Relaxed structures: amorphous SiO2/HfO2 with an oxide layer of 75% B and 25% Th

Each slab has the added oxide between SiO2 below and HfO2 above. Learned potentials melted, quenched and relaxed it. DFT then relaxed only its middle, for up to 12 steps.

A slab (B6Hf24O109Si24Th2), relaxed in r2SCAN:
165
Lattice="10.5 0 0 0 10.5 0 0 0 29" pbc="T T F"
O 6.974 1.133 5.267
O 4.211 0.313 5.447
O 1.548 0.157 5.491
O 9.504 0.503 5.457
O 8.792 3.213 5.456
Si 8.408 1.641 5.855
O 10.424 8.464 5.984
Si 5.689 0.572 6.117
O 9.564 5.928 6.105
Si 2.854 0.858 6.163
O 3.076 2.492 6.238
Si 0.152 10.073 6.15
Si 8.686 4.574 6.402
O 7.142 5.053 6.383
O 6.045 9.573 6.612
Si 9.586 7.378 6.882
O 4.683 4.481 7
O 8.088 7.968 6.981
O 5.433 1.809 7.154
Si 4.251 2.934 7.3
Si 5.97 5.375 7.447
O 8.391 1.663 7.49
O 5.741 6.997 7.526
Si 6.633 8.383 7.524
O 2.651 0.529 7.773
O 0.504 2.255 7.828
O 0.215 10.229 7.786
O 9.149 4.119 7.896
Si 9.465 2.589 8.292
Si 1.196 0.878 8.407
O 10.138 7.206 8.415
O 3.826 2.789 8.839
O 6.43 4.784 8.883
O 6.766 9.087 8.966
O 1.977 6.762 9.705
Si 0.436 7.304 9.822
O 1.726 1.23 9.901
O 9.346 2.265 9.889
Si 3.199 1.944 10.106
Si 5.707 4.604 10.292
O 4.276 5.386 10.252
O 0.516 8.858 10.344
Si 6.972 9.474 10.51
O 5.817 3.027 10.572
O 4.309 0.899 10.652
Si 3.027 6.248 10.848
O 8.494 9.133 10.848
O 6.804 0.543 10.896
O 10.102 6.484 10.969
Si 5.649 1.597 11.285
Si 9.816 2.054 11.44
O 3.038 2.924 11.378
O 6.658 5.315 11.358
O 5.966 8.563 11.367
Si 9.955 9.405 11.458
O 10.197 0.484 11.733
O 3.573 7.532 11.699
O 0.492 3.118 11.753
O 2.166 5.278 11.793
Si 1.922 3.741 12.193
O 8.626 2.388 12.502
Si 4.91 8.058 12.462
Si 9.786 6.765 12.558
O 10.046 8.391 12.743
O 5.539 1.975 12.855
Si 6.78 5.736 12.887
O 8.254 6.37 12.97
O 5.539 6.748 13.225
O 0.215 5.907 13.531
O 4.712 9.272 13.529
O 2.042 3.631 13.811
B 8.597 2.652 13.859
O 6.413 4.454 13.869
Si 6.073 2.821 14.126
O 9.517 3.396 14.491
O 7.503 2.215 14.577
Hf 0.533 4.503 14.902
B 4.434 9.26 14.886
O 6.998 7.482 15.172
O 4.992 2.691 15.303
O 3.586 5.32 15.33
O 3.678 8.163 15.306
O 8.678 9.073 15.523
B 8.252 7.771 15.594
O 0.578 9.5 15.651
B 9.747 9.866 15.771
O 4.868 10.206 15.763
Hf 3.291 3.522 15.972
Th 5.412 6.337 16.109
O 9.002 6.734 16.074
O 1.373 3.077 16.238
O 0.801 6.088 16.24
O 9.511 0.642 16.262
Hf 1.884 8.002 16.3
B 10.097 6.553 16.963
O 2.499 9.616 17.363
Hf 5.12 0.647 17.508
Th 1.035 0.913 17.577
O 3.36 1.804 17.613
O 0.075 7.76 17.635
O 6.456 2.226 17.705
O 3.574 4.411 17.756
O 7.107 4.979 17.768
O 3.095 7.222 17.785
O 6.034 7.523 17.76
Hf 8.285 1.222 17.975
O 9.867 2.602 17.99
O 9.617 5.499 17.976
O 6.926 10.185 18.049
B 8.304 5.182 18.375
O 9.56 10.36 18.707
O 4.683 9.941 19.075
Hf 3.238 3.053 19.32
Hf 3.238 5.933 19.288
Hf 6.422 8.61 19.259
Hf 2.981 8.892 19.273
Hf 6.49 3.537 19.379
Hf 10.352 3.829 19.438
Hf 10.205 8.646 19.404
O 1.676 4.675 19.495
O 1.349 9.964 19.558
O 1.355 2.207 19.709
O 8.367 4.654 19.67
O 8.314 7.833 19.749
O 4.922 2.092 19.838
O 8.057 2.078 19.823
O 4.752 4.641 19.813
O 1.553 7.355 19.895
O 4.613 7.445 19.921
O 3.079 3.364 21.49
O 6.591 3.362 21.493
O 10.087 3.364 21.493
O 3.083 8.612 21.485
O 6.591 8.612 21.487
O 10.086 8.613 21.486
O 3.082 0.835 21.685
O 6.587 0.835 21.682
O 10.084 0.836 21.687
O 3.086 6.084 21.685
O 6.584 6.083 21.681
O 10.083 6.083 21.686
Hf 4.834 1.949 21.969
Hf 1.333 1.951 21.976
Hf 8.336 1.953 21.974
Hf 1.333 7.198 21.967
Hf 4.835 7.199 21.97
Hf 8.334 7.2 21.968
Hf 3.083 4.613 23.077
Hf 6.584 4.615 23.076
Hf 10.083 4.613 23.079
Hf 3.083 9.86 23.072
Hf 6.586 9.864 23.072
Hf 10.084 9.861 23.073
O 4.831 3.318 23.441
O 1.336 8.564 23.442
O 4.835 8.567 23.44
O 8.337 8.567 23.443
O 1.333 0.506 23.503
O 4.835 0.508 23.494
O 8.334 0.51 23.501
O 1.336 3.317 23.453
O 8.339 3.318 23.451
O 1.333 5.76 23.5
O 4.835 5.76 23.503
O 8.33 5.762 23.5

A slab (B6Hf24O109Si24Th2), relaxed in r2SCAN:
165
Lattice="10.5 0 0 0 10.5 0 0 0 29" pbc="T T F"
O 3.003 5.303 5.218
O 2.218 7.992 5.252
O 0.328 6.162 5.451
O 0.389 10.054 5.488
O 3.007 0.001 5.781
O 3.948 2.685 5.772
Si 1.937 6.441 5.756
O 8.006 0.011 5.909
O 5.602 4.932 5.998
O 9.13 8.247 5.977
Si 1.809 9.397 6.013
Si 4.059 4.326 6.064
O 8.254 5.712 6.216
Si 9.542 6.713 6.329
Si 9.46 9.825 6.272
Si 3.913 1.186 6.49
O 5.473 0.71 6.646
Si 6.841 5.403 6.995
Si 6.946 0.243 7.152
O 2.064 6.485 7.381
O 3.537 4.511 7.545
O 1.465 8.93 7.576
O 6.519 6.773 7.819
O 9.767 10.467 7.762
O 3.166 1.264 7.936
O 10.076 6.903 7.856
O 6.835 9.361 8.023
O 7.665 1.368 8.104
O 7.048 4.171 8.051
Si 1.074 7.456 8.217
Si 9.141 1.09 8.778
Si 6.793 7.977 8.878
O 10.055 2.446 9.014
Si 3.367 4.149 9.087
Si 3.05 0.581 9.404
O 1.982 3.367 9.431
O 4.777 3.358 9.358
Si 6.224 4.079 9.45
O 3.862 9.677 9.397
O 8.184 7.486 9.574
O 1.458 7.394 9.767
O 1.519 0.254 9.899
O 3.317 5.531 9.895
O 5.919 5.607 9.996
O 5.837 8.23 10.132
Si 0.541 3.106 10.153
O 8.776 0.515 10.259
O 3.68 1.443 10.653
Si 2.588 6.689 10.703
Si 4.535 8.947 10.686
O 10.476 4.476 10.828
O 7.008 3.721 10.868
Si 8.479 7.371 11.156
O 3.572 7.803 11.282
O 0.712 2.123 11.439
Si 1.107 0.542 11.467
Si 6.486 5.202 11.467
O 9.979 6.936 11.514
O 8.175 8.839 11.687
Si 8.804 10.308 11.716
O 7.595 6.254 11.946
O 4.838 10.002 11.879
Si 0.257 5.606 11.973
O 1.864 5.98 11.975
O 10.387 10.184 12.055
Si 3.85 0.781 12.152
O 2.334 0.216 12.46
O 5.285 5.151 12.521
O 7.955 0.508 12.908
O 4.222 1.709 13.384
O 0.133 5.309 13.548
B 7.528 10.202 13.961
Si 5.206 5.175 14.138
O 8.245 9.109 14.349
O 3.052 7.187 14.378
O 3.729 4.591 14.55
O 6.394 0.068 14.635
Hf 1.843 5.574 14.62
B 4.308 7.614 14.635
O 6.361 4.214 14.68
O 5.358 6.693 14.71
O 4.637 8.928 14.826
B 5.298 10.034 15.261
Th 3.572 2.349 15.435
O 1.523 3.685 15.44
O 8.829 2.589 15.831
O 1.086 6.625 16.143
Th 8.943 8.037 16.09
O 4.761 0.261 16.303
Hf 7.22 3.576 16.336
O 8.041 5.775 16.252
O 1.835 1.218 16.469
Hf 0.192 2.501 16.453
O 5.387 2.75 16.658
O 8.455 9.794 17.041
B 1.41 7.452 17.201
B 7.476 5.954 17.482
O 0.282 8.185 17.646
O 2.611 7.636 17.803
O 10.394 1.029 18.039
O 0.164 3.601 18.004
O 7.373 7.242 17.971
O 7.192 2.133 18.145
O 7.119 4.77 18.084
Hf 5.237 1.107 18.169
O 3.455 2.309 18.22
Hf 1.909 0.854 18.579
Hf 8.553 0.59 18.665
O 3.729 10.278 18.83
O 6.518 10.147 18.903
O 10.299 6.023 19.184
Hf 3.253 8.429 19.583
O 1.445 9.675 19.627
Hf 0.059 8.219 19.729
Hf 6.975 8.406 19.685
Hf 6.994 3.425 19.821
B 9.132 5.849 19.805
O 8.885 9.451 19.797
Hf 3.666 3.521 19.884
Hf 0.373 3.918 19.892
O 5.305 4.539 19.939
O 2.121 4.711 19.875
O 5.14 7.705 20.071
O 5.312 1.981 20.152
O 1.645 2.112 20.178
O 8.74 4.603 20.167
O 8.574 1.926 20.282
O 8.562 7.021 20.283
O 1.754 7.296 20.355
O 3.461 3.181 21.918
O 6.958 3.182 21.914
O 10.459 3.183 21.915
O 3.461 8.429 21.901
O 6.964 8.432 21.9
O 10.467 8.429 21.899
O 3.462 0.654 22.105
O 6.961 0.656 22.109
O 10.464 0.655 22.103
O 3.464 5.899 22.101
O 6.962 5.902 22.093
O 10.463 5.901 22.099
Hf 1.712 1.77 22.397
Hf 5.211 1.771 22.401
Hf 8.713 1.771 22.398
Hf 1.714 7.016 22.381
Hf 5.213 7.018 22.38
Hf 8.713 7.02 22.379
Hf 3.463 4.434 23.499
Hf 6.962 4.438 23.494
Hf 10.461 4.435 23.497
Hf 3.462 9.678 23.489
Hf 6.963 9.68 23.491
Hf 10.464 9.678 23.486
O 1.712 0.323 23.919
O 5.209 0.326 23.924
O 8.716 0.327 23.919
O 1.708 3.136 23.872
O 5.214 3.139 23.875
O 8.71 3.141 23.87
O 1.713 5.579 23.915
O 5.214 5.583 23.915
O 8.71 5.585 23.913
O 1.712 8.38 23.857
O 5.216 8.386 23.852
O 8.715 8.387 23.852

A slab (B6Hf24O109Si24Th2), relaxed in r2SCAN:
165
Lattice="10.5 0 0 0 10.5 0 0 0 29" pbc="T T F"
O 5.545 3.432 5.32
O 0.218 3.483 5.315
O 7.656 1.917 5.389
O 2.867 2.865 5.353
O 0.972 0.906 5.452
O 0.403 8.743 5.509
O 8.999 10.304 5.508
O 10.279 6.094 5.626
O 8.203 4.44 5.724
Si 1.363 2.436 5.842
Si 7.058 3.302 5.937
O 2.228 7.192 6.038
Si 0.024 10.211 6.03
Si 9.795 4.607 6.076
Si 4.264 2.882 6.199
Si 0.621 7.326 6.249
O 6.435 10.212 6.249
Si 7.805 0.562 6.253
O 4.045 9.175 6.499
O 4.459 1.349 6.728
Si 3.308 7.849 7.047
Si 5.028 10.358 7.032
O 4.31 6.599 7.337
O 1.403 2.57 7.463
O 6.815 3.069 7.508
O 4.238 3.925 7.457
O 10.083 4.404 7.687
O 0.079 10.281 7.667
O 8.265 0.832 7.798
O 0.199 7.421 7.833
O 2.075 5.135 7.869
Si 3.682 5.298 8.09
Si 1.043 3.939 8.263
O 2.537 8.238 8.436
O 5.268 10.115 8.611
Si 9.358 0.05 8.72
Si 6.95 3.195 9.097
Si 1.169 7.736 9.148
O 8.782 9.128 9.1
O 8.468 2.923 9.549
O 6.614 4.723 9.517
O 3.839 5.329 9.698
O 0.495 3.748 9.792
O 10.04 0.838 9.944
O 5.956 2.196 9.89
O 7.692 7.067 9.904
O 1.488 6.445 10.105
Si 5.353 9.601 10.126
O 4.839 8.078 10.32
O 0.719 8.782 10.31
Si 8.097 8.533 10.408
Si 9.524 3.621 10.547
Si 7.325 5.673 10.604
O 6.874 9.548 10.713
Si 2.731 5.721 10.835
O 4.579 0.228 10.991
O 8.721 4.95 11.104
Si 5.247 1.684 11.255
Si 0.186 1.261 11.377
O 1.738 1.766 11.407
O 2.163 4.438 11.603
O 4.131 2.741 11.711
O 6.195 6.092 11.712
Si 5.006 7.218 11.708
O 9.053 8.445 11.702
O 9.836 2.602 11.787
O 3.542 6.58 11.94
Si 0.132 8.856 11.859
Si 2.587 2.964 12.076
O 0.152 10.435 12.293
O 6.319 1.568 12.449
O 5.317 8.293 12.837
O 0.852 7.969 12.982
B 6.769 0.722 13.418
O 2.376 3.004 13.695
O 8.029 0.966 13.859
B 5.676 8.91 13.994
O 6.013 10.229 13.973
O 2.635 5.322 14.525
B 2.246 4.039 14.59
O 9.721 5.986 14.841
Th 1.268 7.106 15.025
B 8.602 1.04 15.094
O 9.925 1.448 15.108
O 5.622 8.21 15.153
B 9.06 5.206 15.571
O 1.647 3.655 15.787
O 2.951 8.748 15.931
O 0.649 9.083 15.921
B 1.864 9.576 16.182
O 7.953 0.806 16.258
O 8.435 4.408 16.308
Hf 0.745 1.993 16.367
O 2.028 0.4 16.648
Hf 4.753 8.292 16.883
O 1.508 6.231 17.343
O 9.892 2.361 17.824
Th 3.004 4.657 17.835
O 4.438 6.519 17.776
O 6.457 8.953 17.818
O 4.428 2.61 18.039
O 1.856 2.635 18.079
O 6.982 6.269 18.12
O 9.454 6.356 18.131
O 4.155 9.853 18.071
Hf 8.26 1.053 18.203
O 7.249 2.85 18.194
O 9.238 9.696 18.236
Hf 3.173 1.047 18.456
Hf 8.156 4.641 18.451
Hf 8.136 7.936 18.561
O 1.445 8.26 19.226
Hf 0.55 6.491 19.318
O 6.725 0.8 19.506
O 1.485 4.665 19.536
O 1.531 0.789 19.637
Hf 0.425 2.754 19.63
Hf 5.74 2.755 19.585
Hf 5.548 6.293 19.639
Hf 5.536 9.603 19.654
Hf 0.224 9.719 19.669
O 9.481 4.256 19.946
O 4.263 4.584 19.902
O 6.757 4.554 19.93
O 9.5 1.12 20.048
O 4.293 0.996 20.122
O 4.342 7.959 20.111
O 6.891 8.003 20.096
O 9.556 7.96 20.12
O 0.192 2.741 21.727
O 5.441 2.74 21.725
O 0.194 6.242 21.728
O 5.444 6.242 21.727
O 0.193 9.74 21.727
O 5.443 9.74 21.728
O 2.914 2.739 21.922
O 8.165 2.738 21.921
O 2.914 6.237 21.922
O 8.165 6.237 21.923
O 2.915 9.736 21.923
O 8.164 9.738 21.923
Hf 4.028 0.988 22.21
Hf 9.278 0.988 22.209
Hf 4.028 4.487 22.21
Hf 9.28 4.487 22.211
Hf 4.029 7.987 22.212
Hf 9.279 7.989 22.211
Hf 1.442 2.736 23.311
Hf 6.692 2.736 23.311
Hf 1.442 6.236 23.313
Hf 6.693 6.236 23.312
Hf 1.443 9.735 23.312
Hf 6.693 9.736 23.311
O 0.147 0.99 23.684
O 2.588 0.986 23.733
O 5.396 0.991 23.683
O 7.838 0.986 23.733
O 0.146 4.49 23.685
O 2.588 4.486 23.736
O 5.397 4.49 23.683
O 7.838 4.486 23.735
O 0.146 7.992 23.687
O 2.587 7.984 23.735
O 5.396 7.99 23.686
O 7.837 7.986 23.735

A slab (B6Hf24O109Si24Th2), relaxed in r2SCAN:
165
Lattice="10.5 0 0 0 10.5 0 0 0 29" pbc="T T F"
O 1.528 5.65 5.351
O 10.086 7.745 5.451
O 7.409 8.107 5.539
O 4.692 8.739 5.492
O 2.846 0.21 5.6
O 0.362 1.265 5.627
O 2.357 2.89 5.553
O 3.949 4.829 5.976
Si 0.961 7.053 6.033
O 2.122 8.178 5.971
O 8.904 10.155 6.02
Si 1.901 1.433 6.114
Si 2.369 4.428 6.106
Si 8.849 8.543 6.172
Si 3.306 9.261 6.199
O 8.444 2.309 6.252
O 6.804 4.389 6.265
Si 5.981 8.136 6.303
Si 9.491 1.085 6.472
Si 5.364 5.053 6.746
O 5.612 6.641 6.786
Si 8.04 3.655 7.075
O 9.398 4.539 7.327
O 0.579 6.617 7.55
O 1.598 4.3 7.562
O 6.166 9.104 7.61
O 1.927 1.31 7.747
O 8.875 8.168 7.746
O 3.611 9.394 7.798
O 9.86 1.13 8.059
Si 0.256 5.11 8.065
O 5.057 4.369 8.177
O 7.438 3.297 8.553
Si 4.966 9.235 8.689
Si 0.757 1.27 8.864
Si 6.1 3.85 9.32
Si 8.918 7.981 9.321
O 5.468 0.118 9.353
O 7.877 6.781 9.639
O 0.245 5.098 9.665
O 0.507 10.441 9.807
O 10.352 7.608 9.932
O 4.553 8.191 9.861
O 1.262 2.271 10.032
O 5.422 2.679 10.149
O 8.59 9.33 10.134
O 2.29 6.789 10.195
Si 5.178 1.132 10.548
O 6.282 4.997 10.508
Si 0.757 6.41 10.5
O 3.602 1.025 10.815
Si 9.797 10.164 10.865
Si 7.374 6.109 11.016
Si 3.421 7.705 10.961
Si 2.291 1.883 11.269
O 8.957 0.95 11.434
O 2.665 8.947 11.697
O 6.199 0.832 11.763
O 2.773 3.289 11.81
O 8.516 5.297 11.836
O 4.103 6.719 12.005
O 6.838 7.281 12.01
O 0.495 6.161 12.075
O 0.05 9.391 12.084
Si 7.679 0.729 12.435
O 1.667 0.873 12.396
Si 1.559 9.751 12.583
Th 4.134 4.667 12.75
Si 9.622 5.884 12.906
O 7.816 9.686 12.922
Si 7.6 8.12 13.207
O 8.995 7.308 13.406
O 7.812 1.854 13.597
O 5.569 2.87 13.786
O 2.441 4.817 14.069
O 9.892 4.878 14.13
O 1.707 9.4 14.162
B 6.909 2.526 14.429
O 6.694 8.073 14.538
B 5.019 1.996 14.738
O 4.782 5.529 14.808
O 3.748 1.672 14.882
B 1.353 8.38 15.056
O 7.4 3.627 15.247
O 6.17 1.557 15.426
O 2.257 7.446 15.449
O 0.081 8.317 15.532
Hf 2.949 5.622 15.715
Hf 9.253 4.315 15.898
O 8.172 6.076 15.891
B 6.825 8.146 15.903
O 0.065 2.573 16.009
Hf 6.141 5.421 16.256
Th 2.192 1.649 16.448
O 7.851 8.822 16.556
O 5.985 7.399 16.657
O 5.119 3.556 16.763
O 2.495 3.957 16.817
Hf 9.397 7.426 16.792
B 9.914 2.019 17.122
O 10.348 5.538 17.243
O 1.739 9.788 17.218
Hf 6.718 2.345 17.396
O 8.771 2.678 17.408
O 3.928 10.427 17.474
O 4.261 5.801 17.555
B 3.006 9.397 17.626
O 7.099 0.493 17.842
O 0.051 1.061 17.827
O 7.193 4.571 17.838
O 3.286 8.257 18.301
Hf 3.968 3.872 18.395
O 0.359 7.864 18.548
O 2.812 2.18 18.569
O 8.363 7.391 18.585
Hf 7.291 9.307 18.811
Hf 0.502 9.891 18.947
O 5.349 2.346 18.962
Hf 0.418 5.976 19.199
Hf 4.125 0.768 19.34
Hf 7.342 5.879 19.345
Hf 4.201 6.846 19.334
O 6.009 7.544 19.409
O 2.301 5.278 19.552
O 5.373 5.022 19.749
O 9.083 9.837 19.656
O 9.221 5.079 19.799
O 5.65 10.059 19.816
O 2.235 10.239 19.822
O 0.412 0.97 21.414
O 3.913 0.969 21.416
O 7.415 0.971 21.415
O 0.415 6.218 21.413
O 3.913 6.219 21.411
O 7.413 6.221 21.413
O 0.417 3.693 21.61
O 3.915 3.692 21.61
O 7.415 3.694 21.609
O 0.419 8.944 21.611
O 3.916 8.942 21.611
O 7.415 8.944 21.61
Hf 2.166 4.807 21.898
Hf 5.665 4.808 21.897
Hf 9.166 4.807 21.896
Hf 2.168 10.057 21.901
Hf 5.666 10.058 21.9
Hf 9.167 10.057 21.898
Hf 0.416 2.221 22.999
Hf 3.916 2.222 23
Hf 7.416 2.222 22.998
Hf 0.417 7.471 22.998
Hf 3.915 7.47 22.998
Hf 7.415 7.471 22.997
O 2.164 0.929 23.37
O 5.665 0.929 23.37
O 9.166 0.925 23.371
O 2.166 3.37 23.427
O 5.666 3.369 23.425
O 9.166 3.367 23.421
O 2.168 6.178 23.367
O 5.664 6.178 23.368
O 9.164 6.176 23.368
O 2.166 8.619 23.429
O 5.665 8.619 23.426
O 9.166 8.616 23.421

A slab (B6Hf24O109Si24Th2), relaxed in r2SCAN:
165
Lattice="10.5 0 0 0 10.5 0 0 0 29" pbc="T T F"
O 2.196 9.582 5.208
O 3.457 1.497 5.348
O 4.907 9.695 5.367
O 2.229 6.995 5.493
O 3.56 4.339 5.591
O 10.252 8.343 5.724
Si 3.481 10.419 5.779
Si 1.383 8.343 5.927
O 7.583 8.795 5.979
Si 3.714 2.834 6.277
Si 2.72 5.62 6.257
Si 6.082 9.27 6.443
O 10.402 2.577 6.488
O 9.355 0.16 6.564
O 1.267 4.969 6.578
Si 9.071 9.065 6.635
O 5.261 2.635 6.798
O 6.335 0.138 7.259
Si 9.438 1.567 7.344
Si 0.986 3.529 7.252
O 5.471 8.047 7.307
O 2.467 2.821 7.374
O 3.37 10.364 7.419
O 7.912 2.169 7.497
O 3.667 6.087 7.504
O 1.453 8.596 7.533
Si 6.341 1.71 7.614
O 9.073 8.654 8.223
Si 4.519 7.212 8.316
Si 2.511 9.425 8.437
O 0.241 3.894 8.625
O 10.253 1.353 8.738
O 9.43 6.233 8.964
O 3.45 8.221 9.027
O 5.889 2.035 9.155
O 5.491 6.702 9.518
Si 9.188 7.806 9.547
O 1.748 10.321 9.519
Si 10.181 4.959 9.663
Si 0.171 0.097 9.847
O 10.116 9.032 10.243
O 0.935 5.528 10.522
O 7.907 7.535 10.475
O 9.173 4.08 10.567
O 5.934 9.1 10.601
Si 5.759 2.253 10.749
Si 6.287 7.503 10.72
O 10.488 0.895 11.235
O 4.261 2.658 11.232
O 6.742 3.438 11.301
O 6.17 0.825 11.389
B 5.567 10.1 11.436
Si 8.22 3.812 11.82
Si 1.503 5.533 12.034
O 5.99 6.866 12.154
O 2.658 4.442 12.278
O 1.943 7.069 12.313
O 4.549 9.895 12.332
O 2.045 1.874 12.494
Si 3.256 2.938 12.481
Si 0.865 0.787 12.591
O 1.497 9.793 12.597
O 8.321 5.22 12.707
O 8.713 2.676 12.829
O 0.223 5.131 12.969
B 9.5 5.617 13.299
Si 1.81 8.367 13.271
O 10.418 1.076 13.881
O 4.038 2.76 13.894
Si 4.442 9.491 13.879
Si 8.911 1.673 14.075
O 3.175 8.53 14.106
O 7.808 0.529 14.187
Th 6.179 6.321 14.332
O 9.381 6.503 14.329
O 0.618 8.118 14.311
O 5.748 8.694 14.408
O 4.057 5.798 14.735
O 4.329 0.28 14.834
B 10.392 7.227 14.986
O 7.238 4.418 15.051
Si 3.983 1.835 15.246
O 8.793 2.57 15.497
B 8.22 3.837 15.721
O 2.515 1.925 15.948
Th 7.123 9.857 15.925
B 3.813 6.27 15.98
O 7.56 7.444 15.957
O 9.315 9.698 16.245
O 5.21 2.147 16.251
O 0.016 7.048 16.317
O 2.593 6.43 16.571
O 4.977 6.646 16.675
O 8.816 4.452 16.826
B 10.266 10.077 17.077
Hf 8.736 6.405 17.183
O 10.458 0.89 17.499
O 7.291 0.904 17.805
Hf 1.983 1.923 17.869
O 0.513 9.178 17.862
O 3.669 0.667 18.014
Hf 1.6 7.343 17.997
O 6.719 8.944 18.05
Hf 8.864 2.357 18.223
O 0.302 3.248 18.249
O 3.538 3.265 18.211
Hf 5.306 2.04 18.262
O 6.981 3.333 18.268
O 3.495 8.327 18.32
Hf 5.415 7.461 18.472
O 7.332 6.31 18.637
O 10.202 6.353 18.68
O 2.067 5.847 19.294
O 1.767 0.746 19.605
O 5.086 5.841 19.624
Hf 3.538 9.928 19.615
Hf 7.211 10.14 19.62
O 8.963 0.993 19.718
Hf 3.526 4.544 19.748
Hf 0.278 4.681 19.667
Hf 6.88 4.686 19.715
O 5.436 0.663 19.768
Hf 0.105 10.075 19.757
O 8.848 3.815 19.974
O 8.853 8.917 20.137
O 5.293 3.377 20.173
O 1.706 8.709 20.151
O 5.311 8.668 20.184
O 1.844 3.491 20.283
O 0.073 4.664 21.825
O 3.572 4.663 21.826
O 7.074 4.665 21.825
O 0.072 9.912 21.807
O 3.569 9.911 21.806
O 7.071 9.912 21.809
O 0.074 2.141 22.016
O 3.577 2.138 22.015
O 7.076 2.14 22.017
O 0.073 7.386 22.008
O 3.574 7.386 22.01
O 7.073 7.385 22.009
Hf 1.826 3.255 22.311
Hf 5.325 3.255 22.312
Hf 8.824 3.256 22.311
Hf 1.823 8.503 22.291
Hf 5.324 8.503 22.291
Hf 8.824 8.502 22.292
Hf 0.074 0.666 23.395
Hf 3.575 0.664 23.394
Hf 7.075 0.666 23.396
Hf 0.073 5.922 23.404
Hf 3.573 5.923 23.405
Hf 7.073 5.922 23.406
O 1.825 1.816 23.831
O 5.327 1.815 23.834
O 8.825 1.815 23.833
O 1.821 4.63 23.78
O 5.323 4.631 23.78
O 8.822 4.63 23.78
O 1.822 7.072 23.825
O 5.323 7.073 23.827
O 8.823 7.072 23.826
O 1.825 9.877 23.76
O 5.322 9.877 23.758
O 8.826 9.875 23.759

A slab (B6Hf24O109Si24Th2), relaxed in r2SCAN:
165
Lattice="10.5 0 0 0 10.5 0 0 0 29" pbc="T T F"
O 2.8 1.732 5.221
O 3.78 4.45 5.314
O 2.109 9.531 5.454
O 5.702 6.305 5.569
O 2.849 6.98 5.646
Si 3.501 2.99 6.004
Si 4.111 5.93 5.965
O 8.087 7.658 6.04
Si 2.239 0.499 6.152
Si 1.842 8.138 6.295
O 8.111 5.045 6.442
Si 7.133 6.383 6.442
O 0.204 7.961 6.352
O 4.866 2.257 6.494
O 0.777 1.049 6.579
O 9.102 10.183 6.557
Si 9.228 8.556 6.809
O 8.94 2.442 6.867
Si 9.775 1.052 7.166
O 2.535 3.349 7.268
O 3.264 0.193 7.433
Si 8.142 3.76 7.467
O 4.159 5.885 7.589
O 6.579 3.515 7.745
O 2.259 8.384 7.864
Si 5.511 2.351 7.968
O 6.653 6.576 7.984
O 4.837 8.443 7.998
Si 3.508 9.333 8.327
Si 5.133 6.892 8.432
O 8.918 8.432 8.4
O 6.283 1.079 8.614
O 9.939 0.973 8.786
Si 2.794 3.078 8.837
O 4.367 2.756 9.037
O 8.663 4.085 8.978
O 1.967 1.865 9.543
O 2.515 4.407 9.775
O 4.734 6.636 9.907
Si 8.18 8.728 9.881
O 3.837 9.627 9.886
O 6.56 8.658 9.955
Si 6.751 1.126 10.173
O 8.179 10.494 10.21
Si 9.685 0.761 10.313
O 6.949 2.7 10.533
Si 8.431 3.472 10.473
Si 5.217 9.331 10.743
O 9.201 2.122 10.909
O 0.517 0.253 11.03
O 5.746 0.325 11.099
Si 1.612 1.507 11.111
O 9.027 8.233 11.149
Si 2.638 4.734 11.399
O 9.143 4.485 11.483
Si 4.912 6.675 11.499
O 6.403 6.122 11.726
O 0.845 2.741 11.774
O 1.163 5.17 11.941
O 3.567 5.951 11.927
O 4.876 8.281 11.921
O 2.896 1.151 12.006
O 3.409 3.473 12.039
Si 0.032 4.068 12.295
B 3.57 2.234 12.574
Si 9.003 8.094 12.895
B 6.907 6.248 13.031
O 8.165 6.752 13.175
O 8.14 9.426 13.287
O 4.398 2.074 13.601
O 10.451 7.937 13.591
O 5.626 0.049 13.661
O 10.061 3.798 13.795
O 6.056 5.939 13.996
B 4.795 0.964 14.308
Si 7.065 10.082 14.377
O 2.274 6.481 14.457
O 1.732 3.329 14.641
O 6.994 3.324 14.613
B 0.405 3.134 14.701
Si 1.222 7.72 14.717
O 2.188 9.026 14.656
O 7.693 0.98 14.836
B 7.567 2.301 15.247
Th 4.258 8.634 15.411
O 6.53 8.976 15.358
O 4.368 0.698 15.55
O 10.31 2.318 15.626
Hf 6.392 4.968 15.763
Th 2.944 4.783 15.864
O 7.961 6.019 16.159
O 4.751 6.401 16.199
O 0.713 7.385 16.236
O 4.836 3.545 16.279
O 8.123 2.593 16.512
B 9.453 2.587 16.666
Hf 4.467 1.827 17.48
O 3.647 8.52 17.503
O 2.499 3.22 17.605
O 10.295 0.304 17.822
O 10.053 2.922 17.821
O 2.886 0.622 17.945
O 5.926 0.582 17.859
O 6.291 5.312 17.965
O 9.865 5.488 18.023
O 2.746 5.867 17.971
Hf 8.068 6.603 18.03
Hf 0.801 6.919 18.205
Hf 1.162 1.666 18.315
O 6.566 8.002 18.334
Hf 4.75 6.924 18.374
O 9.46 8.004 18.484
O 4.659 3.094 19.126
O 1.314 8.483 19.316
Hf 2.759 4.333 19.448
Hf 3.011 9.627 19.421
Hf 9.959 9.723 19.387
Hf 6.226 9.812 19.374
Hf 9.748 4.132 19.522
O 8.02 3.092 19.566
Hf 6.37 4.093 19.596
O 1.104 3.099 19.788
O 4.551 8.349 19.8
O 1.112 5.65 19.928
O 4.537 5.575 19.936
O 8.055 5.645 19.916
O 8.089 10.433 19.875
O 1.171 0.43 19.973
O 4.566 0.389 20.02
O 2.84 4.452 21.597
O 6.34 4.451 21.599
O 9.84 4.453 21.601
O 2.841 9.7 21.598
O 6.34 9.701 21.599
O 9.839 9.702 21.597
O 2.841 1.728 21.793
O 6.341 1.729 21.795
O 9.84 1.729 21.794
O 2.841 6.979 21.795
O 6.342 6.978 21.795
O 9.842 6.98 21.791
Hf 1.089 0.616 22.08
Hf 4.591 0.615 22.082
Hf 8.089 0.617 22.082
Hf 1.09 5.866 22.083
Hf 4.59 5.866 22.083
Hf 8.091 5.866 22.082
Hf 2.841 3.202 23.181
Hf 6.34 3.203 23.183
Hf 9.841 3.202 23.183
Hf 2.841 8.452 23.182
Hf 6.342 8.451 23.182
Hf 9.841 8.451 23.181
O 1.09 2.055 23.605
O 4.59 2.056 23.607
O 8.091 2.057 23.607
O 1.094 4.496 23.555
O 4.587 4.497 23.556
O 8.087 4.498 23.557
O 1.089 7.306 23.607
O 4.591 7.306 23.607
O 8.093 7.305 23.607
O 1.089 9.746 23.553
O 4.59 9.746 23.555
O 8.089 9.746 23.555
